Relaxed crystal structures

K2MnBr2F4 (C2/m), relaxed in r2SCAN+U:
{"group": "C2/m", "cell": {"a": 10.335, "b": 6.447, "c": 7.069, "beta": 125.46}, "sites": [["K", "4i", 0.2618, 0, 0.8177], ["Mn", "2a", 0, 0, 0], ["Br", "4i", 0.2785, 0, 0.3496], ["F", "8j", 0.0522, 0.2, 0.8745]]}

NaMnF3 (R3c), relaxed in r2SCAN+U:
{"group": "R3c", "cell": {"a": 5.587, "c": 14.457}, "sites": [["Na", "6a", 0, 0, 0.286], ["Mn", "6a", 0, 0, 0.0008], ["F", "18b", 0.0595, 0.3531, 0.0712]]}

Li2CdMnF6 (R3), relaxed in r2SCAN+U:
{"group": "R3", "cell": {"a": 5.287, "c": 14.014}, "sites": [["Li", "3a", 0, 0, 0.294], ["Li", "3a", 0, 0, 0.7909], ["Mn", "3a", 0, 0, 0.0038], ["Cd", "3a", 0, 0, 0.5088], ["F", "9b", 0.0108, 0.3707, 0.0607], ["F", "9b", 0.6052, 0.9835, 0.5636]]}

Li2PbMnF6 (R3), relaxed in r2SCAN+U:
{"group": "R3", "cell": {"a": 5.401, "c": 14.037}, "sites": [["Li", "3a", 0, 0, 0.297], ["Li", "3a", 0, 0, 0.7939], ["Mn", "3a", 0, 0, 0.0058], ["Pb", "3a", 0, 0, 0.5256], ["F", "9b", 0.0083, 0.3727, 0.0594], ["F", "9b", 0.552, 0.9857, 0.5625]]}

Li2SrMnF6 (R3), relaxed in r2SCAN+U:
{"group": "R3", "cell": {"a": 5.369, "c": 13.746}, "sites": [["Li", "3a", 0, 0, 0.297], ["Li", "3a", 0, 0, 0.7929], ["Mn", "3a", 0, 0, 0.007], ["Sr", "3a", 0, 0, 0.5292], ["F", "9b", 0.0023, 0.3756, 0.055], ["F", "9b", 0.5575, 0.986, 0.5601]]}

MgMn2F6 (R3), relaxed in PBE+U:
{"group": "R3", "cell": {"a": 5.469, "c": 14.93}, "sites": [["Mg", "3a", 0, 0, 0.3177], ["Mn", "3a", 0, 0, 0.0069], ["Mn", "3a", 0, 0, 0.5152], ["F", "9b", 0.0796, 0.3684, 0.0746], ["F", "9b", 0.6672, 0.0104, 0.5888]]}

MgMn2F6 (R-3), relaxed in r2SCAN+U:
{"group": "R-3", "cell": {"a": 5.581, "c": 15.032}, "sites": [["Mg", "3a", 0, 0, 0], ["Mn", "6c", 0, 0, 0.1959], ["F", "18f", 0.9529, 0.2445, 0.0854]]}

Li2CaMnF6 (R3), relaxed in r2SCAN+U:
{"group": "R3", "cell": {"a": 5.304, "c": 14.007}, "sites": [["Li", "3a", 0, 0, 0.294], ["Li", "3a", 0, 0, 0.7928], ["Mn", "3a", 0, 0, 0.0048], ["Ca", "3a", 0, 0, 0.5108], ["F", "9b", 0.0113, 0.3716, 0.0619], ["F", "9b", 0.5985, 0.9838, 0.5645]]}

NiMn2F6 (R3), relaxed in PBE+U:
{"group": "R3", "cell": {"a": 5.464, "c": 15.018}, "sites": [["Ni", "3a", 0, 0, 0.3177], ["Mn", "3a", 0, 0, 0.0028], ["Mn", "3a", 0, 0, 0.5122], ["F", "9b", 0.0715, 0.3648, 0.073], ["F", "9b", 0.6653, 0.0053, 0.5853]]}

MgMn2F6 (R3), relaxed in r2SCAN+U:
{"group": "R3", "cell": {"a": 5.367, "c": 14.597}, "sites": [["Mg", "3a", 0, 0, 0.3177], ["Mn", "3a", 0, 0, 0.0074], ["Mn", "3a", 0, 0, 0.5157], ["F", "9b", 0.0728, 0.3693, 0.0751], ["F", "9b", 0.6635, 0.0083, 0.5882]]}
